Relaxed structures from a DFT study of SiMe3(NEt2) adsorbed on amorphous Si2N2O with 1.7 NH2, 3.4 OH and 3.4 NH per nm²

They can include metastable forms and reference structures, such as a clean host or a free molecule. Learned potentials proposed many of the starting structures, and made any amorphous part.

A slab (C7H43N39O18Si36), relaxed in r2SCAN+rVV10 with the first 43 atoms held:
143
Lattice="10.922 0 0 0.0679 10.7905 0 0 0 33" pbc="T T F"
H 0.708 9.594 5
H 10.115 7.177 5.79
N 0.896 10.101 5.853
H 7.609 5.787 5.981
H 4.85 7.588 6.139
H 3.106 3.447 6.18
H 0.412 4.178 6.151
H 6.426 8.573 6.28
H 3.903 5.499 6.486
H 7.761 3.693 6.649
O 9.733 1.228 6.785
H 4.053 0.94 6.923
N 7.094 8.241 6.956
Si 10.594 10.637 6.956
N 2.712 3.195 7.079
Si 4.576 6.609 7.206
Si 7.427 6.565 7.23
Si 10.137 7.73 7.165
N 9.49 9.339 7.226
N 7.232 0.273 7.261
Si 1.631 9.395 7.302
H 3.095 9.39 7.338
N 7.762 3.068 7.436
Si 1.142 3.917 7.402
H 6.286 0.528 7.525
Si 8.35 1.5 7.583
N 0.922 7.84 7.628
Si 3.59 1.934 7.909
Si 7.85 9.495 7.861
N 6.018 6.035 8.082
N 8.939 6.819 8.06
N 0.775 10.541 8.269
N 3.588 7.161 8.469
O 0.424 2.97 8.571
N 1.164 5.246 8.554
Si 1.85 6.815 8.665
O 4.874 2.335 8.835
O 2.588 1.441 9.069
Si 8.107 3.356 9.133
N 8.503 1.684 9.304
N 9.365 4.446 9.44
Si 9.002 6.091 9.548
Si 0.161 4.258 9.594
Si 1.457 0.441 9.608
N 7.652 9.661 9.613
Si 6.164 5.468 9.73
N 6.687 3.829 9.954
Si 3.834 7.176 10.186
Si 7.766 0.539 10.258
Si 5.568 2.566 10.289
O 10.338 6.607 10.289
N 2.103 7.256 10.347
O 2.451 10.038 10.271
N 7.523 6.313 10.39
O 4.797 5.893 10.5
N 0.426 1.04 10.883
N 6.268 1.112 10.978
O 4.389 8.377 11.134
Si 1.807 8.782 11.065
N 0.136 9.109 11.069
O 4.586 3.365 11.285
N 0.419 4.019 11.322
Si 7.957 9.212 11.324
Si 10.427 7.641 11.548
N 8.797 10.731 11.539
Si 10.465 10.612 11.681
Si 0.826 2.416 11.864
Si 8.005 6.425 12.033
N 8.83 7.921 11.972
N 2.447 2.222 12.318
N 6.635 9.333 12.424
Si 5.931 0.178 12.463
Si 3.671 3.371 12.587
Si 10.739 5.074 12.71
N 8.981 5.159 12.749
N 0.363 6.744 12.704
N 2.309 8.68 12.717
Si 3.986 8.973 12.653
N 4.316 10.679 12.764
O 3.172 4.818 13.095
O 10.902 2.142 13.263
N 6.886 6.472 13.302
O 10.728 10.463 13.309
Si 3.245 1.126 13.407
O 6.598 1.009 13.719
Si 6.446 8.113 13.732
O 6.744 3.734 13.781
Si 1.375 7.672 13.774
N 4.361 2.424 13.868
N 4.763 8.184 13.938
Si 7.69 5.05 13.965
N 0.606 4.567 14.147
Si 0.341 0.872 14.226
Si 6.012 2.393 14.347
H 4.233 7.414 14.343
N 2.023 0.677 14.517
Si 2.242 5.004 14.455
H 10.777 9.072 14.545
H 0.315 3.692 14.553
N 2.355 6.672 14.774
O 0.516 8.472 14.916
O 7.32 8.553 15.025
H 2.3 10.755 15.209
H 3.345 3.369 15.421
N 8.134 5.117 15.598
H 9.573 0.867 15.675
O 10.53 0.971 15.666
O 2.817 4.135 15.704
H 2.213 6.913 15.747
H 8.86 5.763 15.872
H 6.912 8.647 15.919
N 6.322 2.351 16.03
H 4.245 9.468 15.952
H 8.208 4.24 16.094
H 5.129 6.332 16.439
H 8.046 10.581 16.382
H 6.152 1.481 16.513
H 5.986 3.125 16.586
H 2.866 9.115 17.004
C 3.909 9.448 16.993
H 8.588 7.984 17.439
H 3.919 10.464 17.397
H 3.712 6.193 17.475
C 4.76 6.501 17.454
H 7.351 6.766 17.519
C 8.226 10.623 17.46
H 9.14 10.068 17.672
H 8.325 0.87 17.756
N 6.648 8.706 17.758
C 7.689 7.69 17.99
Si 4.959 8.273 18.003
H 6.157 10.704 18.043
H 5.3 5.823 18.119
C 7.025 10.054 18.203
H 7.218 10.079 19.285
C 8.044 7.431 19.449
H 8.813 6.658 19.512
C 4.426 8.443 19.793
H 3.347 8.29 19.882
H 8.437 8.323 19.941
H 7.176 7.089 20.017
H 4.644 9.441 20.18
H 4.916 7.719 20.447

A slab (C7H43N39O18Si36), relaxed in r2SCAN+rVV10 with the first 43 atoms held:
143
Lattice="10.922 0 0 0.0679 10.7905 0 0 0 33" pbc="T T F"
H 0.708 9.594 5
H 10.115 7.177 5.79
N 0.896 10.101 5.853
H 7.609 5.787 5.981
H 4.85 7.588 6.139
H 3.106 3.447 6.18
H 0.412 4.178 6.151
H 6.426 8.573 6.28
H 3.903 5.499 6.486
H 7.761 3.693 6.649
O 9.733 1.228 6.785
H 4.053 0.94 6.923
N 7.094 8.241 6.956
Si 10.594 10.637 6.956
N 2.712 3.195 7.079
Si 4.576 6.609 7.206
Si 7.427 6.565 7.23
Si 10.137 7.73 7.165
N 9.49 9.339 7.226
N 7.232 0.273 7.261
Si 1.631 9.395 7.302
H 3.095 9.39 7.338
N 7.762 3.068 7.436
Si 1.142 3.917 7.402
H 6.286 0.528 7.525
Si 8.35 1.5 7.583
N 0.922 7.84 7.628
Si 3.59 1.934 7.909
Si 7.85 9.495 7.861
N 6.018 6.035 8.082
N 8.939 6.819 8.06
N 0.775 10.541 8.269
N 3.588 7.161 8.469
O 0.424 2.97 8.571
N 1.164 5.246 8.554
Si 1.85 6.815 8.665
O 4.874 2.335 8.835
O 2.588 1.441 9.069
Si 8.107 3.356 9.133
N 8.503 1.684 9.304
N 9.365 4.446 9.44
Si 9.002 6.091 9.548
Si 0.161 4.258 9.594
Si 1.457 0.441 9.607
N 7.652 9.655 9.614
Si 6.161 5.466 9.729
N 6.686 3.828 9.954
Si 3.834 7.18 10.187
Si 7.765 0.534 10.252
Si 5.568 2.563 10.29
O 10.337 6.607 10.289
N 2.103 7.259 10.346
O 2.449 10.037 10.267
N 7.522 6.308 10.388
O 4.795 5.893 10.499
N 0.432 1.043 10.887
N 6.266 1.105 10.965
O 4.393 8.382 11.131
Si 1.804 8.784 11.066
N 0.132 9.109 11.072
O 4.604 3.359 11.308
N 0.423 4.017 11.322
Si 7.958 9.211 11.329
N 8.797 10.73 11.534
Si 10.424 7.639 11.551
Si 10.464 10.616 11.677
Si 0.837 2.417 11.87
Si 7.999 6.41 12.03
N 8.824 7.911 11.976
N 2.455 2.228 12.332
N 6.64 9.342 12.437
Si 5.932 0.19 12.461
Si 3.683 3.374 12.609
Si 3.986 8.985 12.648
Si 10.752 5.073 12.705
N 0.371 6.738 12.695
N 2.308 8.692 12.714
N 8.986 5.151 12.754
N 4.318 10.691 12.765
O 3.18 4.819 13.109
O 10.912 2.153 13.272
N 6.869 6.446 13.289
O 10.719 10.479 13.305
Si 3.248 1.131 13.424
O 6.614 1.044 13.687
Si 6.443 8.093 13.715
Si 1.378 7.674 13.773
N 4.364 2.43 13.897
N 4.768 8.204 13.933
O 6.747 3.769 13.985
Si 7.731 5.068 13.997
Si 0.334 0.877 14.234
N 0.607 4.584 14.157
Si 6.01 2.372 14.413
H 4.228 7.451 14.354
H 10.777 9.109 14.446
N 2.018 0.67 14.524
H 0.347 3.687 14.537
Si 2.248 5.033 14.469
N 2.354 6.693 14.773
O 0.463 8.48 14.861
O 7.32 8.487 15.04
H 2.282 10.724 15.193
H 3.349 3.39 15.424
H 7.826 7.751 15.406
N 8.373 5.335 15.551
H 9.371 5.497 15.607
H 9.549 0.886 15.658
O 10.508 0.96 15.667
O 2.814 4.149 15.714
H 2.381 7.001 15.759
H 4.861 6.205 16.025
N 6.283 2.157 16.083
H 4.471 9.504 16.189
H 8.066 4.76 16.321
H 6.119 1.236 16.465
H 5.963 2.862 16.731
H 0.482 6.084 16.686
C 5.144 6.324 17.072
H 6.221 6.505 17.114
C 4.783 9.392 17.23
H 5.875 9.448 17.235
H 0.744 8.578 17.3
H 2.17 9.568 17.293
H 4.941 5.374 17.573
N 2.529 7.561 17.706
C 0.531 6.039 17.776
C 1.68 8.754 17.833
H 4.39 10.223 17.821
Si 4.261 7.739 17.928
H 2.589 5.503 17.989
H 0.241 5.035 18.091
H 10.72 6.742 18.174
C 1.941 6.337 18.273
C 1.391 9.203 19.262
H 0.747 10.085 19.251
H 1.927 6.368 19.374
C 4.776 7.648 19.732
H 5.866 7.65 19.814
H 0.879 8.425 19.832
H 2.308 9.46 19.796
H 4.417 6.729 20.203
H 4.4 8.488 20.318

A slab (C7H43N39O18Si36), relaxed in r2SCAN+rVV10 with the first 43 atoms held:
143
Lattice="10.922 0 0 0.0679 10.7905 0 0 0 33" pbc="T T F"
H 0.708 9.594 5
H 10.115 7.177 5.79
N 0.896 10.101 5.853
H 7.609 5.787 5.981
H 4.85 7.588 6.139
H 3.106 3.447 6.18
H 0.412 4.178 6.151
H 6.426 8.573 6.28
H 3.903 5.499 6.486
H 7.761 3.693 6.649
O 9.733 1.228 6.785
H 4.053 0.94 6.923
N 7.094 8.241 6.956
Si 10.594 10.637 6.956
N 2.712 3.195 7.079
Si 4.576 6.609 7.206
Si 7.427 6.565 7.23
Si 10.137 7.73 7.165
N 9.49 9.339 7.226
N 7.232 0.273 7.261
Si 1.631 9.395 7.302
H 3.095 9.39 7.338
N 7.762 3.068 7.436
Si 1.142 3.917 7.402
H 6.286 0.528 7.525
Si 8.35 1.5 7.583
N 0.922 7.84 7.628
Si 3.59 1.934 7.909
Si 7.85 9.495 7.861
N 6.018 6.035 8.082
N 8.939 6.819 8.06
N 0.775 10.541 8.269
N 3.588 7.161 8.469
O 0.424 2.97 8.571
N 1.164 5.246 8.554
Si 1.85 6.815 8.665
O 4.874 2.335 8.835
O 2.588 1.441 9.069
Si 8.107 3.356 9.133
N 8.503 1.684 9.304
N 9.365 4.446 9.44
Si 9.002 6.091 9.548
Si 0.161 4.258 9.594
Si 1.458 0.439 9.608
N 7.652 9.659 9.612
Si 6.164 5.467 9.73
N 6.687 3.828 9.954
Si 3.834 7.174 10.187
Si 7.765 0.538 10.255
Si 5.567 2.565 10.29
O 10.339 6.607 10.286
N 2.103 7.255 10.347
O 2.453 10.037 10.271
N 7.522 6.312 10.389
O 4.795 5.888 10.498
N 0.431 1.039 10.886
N 6.267 1.109 10.973
O 4.392 8.371 11.14
Si 1.81 8.78 11.067
N 0.139 9.108 11.073
O 4.591 3.361 11.294
N 0.42 4.018 11.322
Si 7.959 9.211 11.322
Si 10.427 7.639 11.547
N 8.799 10.729 11.535
Si 10.465 10.611 11.68
Si 0.83 2.416 11.866
Si 8.003 6.423 12.033
N 8.83 7.919 11.97
N 2.449 2.225 12.325
N 6.638 9.334 12.423
Si 5.931 0.177 12.459
Si 3.676 3.371 12.597
Si 10.738 5.072 12.708
N 8.981 5.157 12.745
N 0.363 6.739 12.7
N 2.314 8.673 12.718
Si 3.991 8.968 12.66
N 4.316 10.677 12.761
O 3.177 4.819 13.106
O 10.905 2.143 13.264
N 6.883 6.466 13.303
O 10.719 10.465 13.31
Si 3.247 1.122 13.408
O 6.603 1.011 13.708
Si 6.455 8.116 13.728
O 6.734 3.737 13.781
Si 1.376 7.666 13.771
N 4.361 2.42 13.879
Si 7.694 5.044 13.962
N 4.77 8.19 13.951
N 0.603 4.566 14.148
Si 0.337 0.871 14.226
Si 6.018 2.388 14.348
H 4.248 7.416 14.356
N 2.021 0.659 14.51
Si 2.238 5.001 14.461
H 10.787 9.088 14.509
H 0.308 3.693 14.557
N 2.343 6.669 14.786
O 0.51 8.48 14.898
O 7.344 8.586 15.001
H 2.28 10.69 15.154
H 3.343 3.366 15.421
N 8.157 5.096 15.589
H 9.57 0.892 15.679
O 10.529 0.97 15.667
O 2.808 4.125 15.708
H 2.152 6.897 15.756
H 8.913 5.705 15.867
H 7.063 8.279 15.904
N 6.357 2.334 16.024
H 8.183 4.218 16.088
H 5.496 6.096 16.1
H 6.254 1.455 16.508
H 6.03 3.094 16.604
H 9.54 7.771 16.63
H 4.739 8.711 16.667
H 8.071 10.555 16.667
H 5.806 10.027 17.033
C 5.121 6.149 17.125
H 4.161 6.668 17.114
C 5.4 9.101 17.448
H 4.918 5.132 17.465
N 6.524 8.17 17.622
C 9.436 7.7 17.715
C 8.261 10.512 17.745
H 9.22 0.046 17.923
H 9.33 6.65 17.997
C 6.128 6.816 18.045
H 7.035 6.206 18.066
H 10.374 8.057 18.149
H 7.53 0.431 18.246
Si 8.028 8.757 18.332
H 3.783 10.1 18.47
C 4.594 9.407 18.704
H 5.729 6.824 19.07
H 4.146 8.506 19.126
H 5.216 9.866 19.476
C 8.01 8.681 20.205
H 7.833 7.662 20.56
H 8.976 9 20.605
H 7.243 9.322 20.643

A slab (C7H43N39O18Si36), relaxed in r2SCAN+rVV10 with the first 43 atoms held:
143
Lattice="10.922 0 0 0.0679 10.7905 0 0 0 33" pbc="T T F"
H 0.708 9.594 5
H 10.115 7.177 5.79
N 0.896 10.101 5.853
H 7.609 5.787 5.981
H 4.85 7.588 6.139
H 3.106 3.447 6.18
H 0.412 4.178 6.151
H 6.426 8.573 6.28
H 3.903 5.499 6.486
H 7.761 3.693 6.649
O 9.733 1.228 6.785
H 4.053 0.94 6.923
N 7.094 8.241 6.956
Si 10.594 10.637 6.956
N 2.712 3.195 7.079
Si 4.576 6.609 7.206
Si 7.427 6.565 7.23
Si 10.137 7.73 7.165
N 9.49 9.339 7.226
N 7.232 0.273 7.261
Si 1.631 9.395 7.302
H 3.095 9.39 7.338
N 7.762 3.068 7.436
Si 1.142 3.917 7.402
H 6.286 0.528 7.525
Si 8.35 1.5 7.583
N 0.922 7.84 7.628
Si 3.59 1.934 7.909
Si 7.85 9.495 7.861
N 6.018 6.035 8.082
N 8.939 6.819 8.06
N 0.775 10.541 8.269
N 3.588 7.161 8.469
O 0.424 2.97 8.571
N 1.164 5.246 8.554
Si 1.85 6.815 8.665
O 4.874 2.335 8.835
O 2.588 1.441 9.069
Si 8.107 3.356 9.133
N 8.503 1.684 9.304
N 9.365 4.446 9.44
Si 9.002 6.091 9.548
Si 0.161 4.258 9.594
Si 1.457 0.442 9.607
N 7.651 9.655 9.614
Si 6.161 5.466 9.729
N 6.686 3.828 9.954
Si 3.834 7.181 10.186
Si 7.764 0.535 10.253
Si 5.567 2.564 10.291
O 10.337 6.608 10.288
N 2.103 7.26 10.346
O 2.449 10.037 10.267
N 7.523 6.308 10.388
O 4.796 5.894 10.499
N 0.432 1.044 10.887
N 6.266 1.107 10.966
O 4.393 8.385 11.13
Si 1.803 8.785 11.065
N 0.131 9.11 11.072
O 4.603 3.361 11.308
N 0.423 4.017 11.322
Si 7.958 9.212 11.33
N 8.797 10.731 11.534
Si 10.424 7.639 11.55
Si 10.463 10.617 11.676
Si 0.837 2.417 11.87
Si 7.999 6.41 12.03
N 8.824 7.912 11.976
N 2.455 2.23 12.333
N 6.64 9.343 12.438
Si 5.932 0.191 12.462
Si 3.682 3.377 12.609
Si 3.985 8.986 12.647
Si 10.752 5.073 12.706
N 0.371 6.738 12.692
N 2.308 8.693 12.713
N 8.986 5.152 12.756
N 4.318 10.693 12.766
O 3.18 4.822 13.112
O 10.911 2.154 13.272
N 6.869 6.447 13.289
O 10.718 10.482 13.305
Si 3.248 1.133 13.425
O 6.613 1.045 13.689
Si 6.441 8.093 13.716
Si 1.376 7.675 13.77
N 4.364 2.431 13.897
N 4.766 8.202 13.93
O 6.747 3.771 13.986
Si 7.73 5.069 13.998
Si 0.333 0.879 14.234
N 0.608 4.585 14.158
Si 6.009 2.374 14.414
H 4.225 7.452 14.354
H 10.774 9.112 14.437
N 2.017 0.673 14.525
H 0.348 3.688 14.538
Si 2.248 5.036 14.472
N 2.35 6.697 14.775
O 0.456 8.48 14.855
O 7.313 8.487 15.045
H 2.283 10.73 15.197
H 3.348 3.395 15.432
H 7.823 7.752 15.407
N 8.369 5.339 15.553
H 9.366 5.506 15.612
H 9.549 0.887 15.66
O 10.508 0.961 15.668
O 2.815 4.157 15.719
H 2.362 7.01 15.76
N 6.28 2.162 16.085
H 4.816 6.239 16.083
H 4.38 9.543 16.128
H 8.062 4.765 16.325
H 6.103 1.244 16.469
H 5.962 2.872 16.729
H 0.469 6.082 16.69
C 5.108 6.407 17.121
H 6.182 6.613 17.143
C 4.696 9.471 17.171
H 5.788 9.54 17.169
H 0.671 8.593 17.279
H 2.075 9.611 17.262
H 4.935 5.473 17.663
N 2.474 7.618 17.706
H 4.295 10.318 17.735
C 0.506 6.058 17.781
C 1.6 8.795 17.813
Si 4.2 7.835 17.928
H 2.572 5.566 18.019
H 0.231 5.054 18.111
H 10.678 6.754 18.159
C 1.906 6.39 18.287
C 1.295 9.261 19.233
H 0.636 10.131 19.203
H 1.881 6.436 19.387
C 4.713 7.821 19.734
H 5.803 7.842 19.818
H 0.794 8.484 19.813
H 2.204 9.545 19.768
H 4.367 6.916 20.24
H 4.324 8.678 20.287
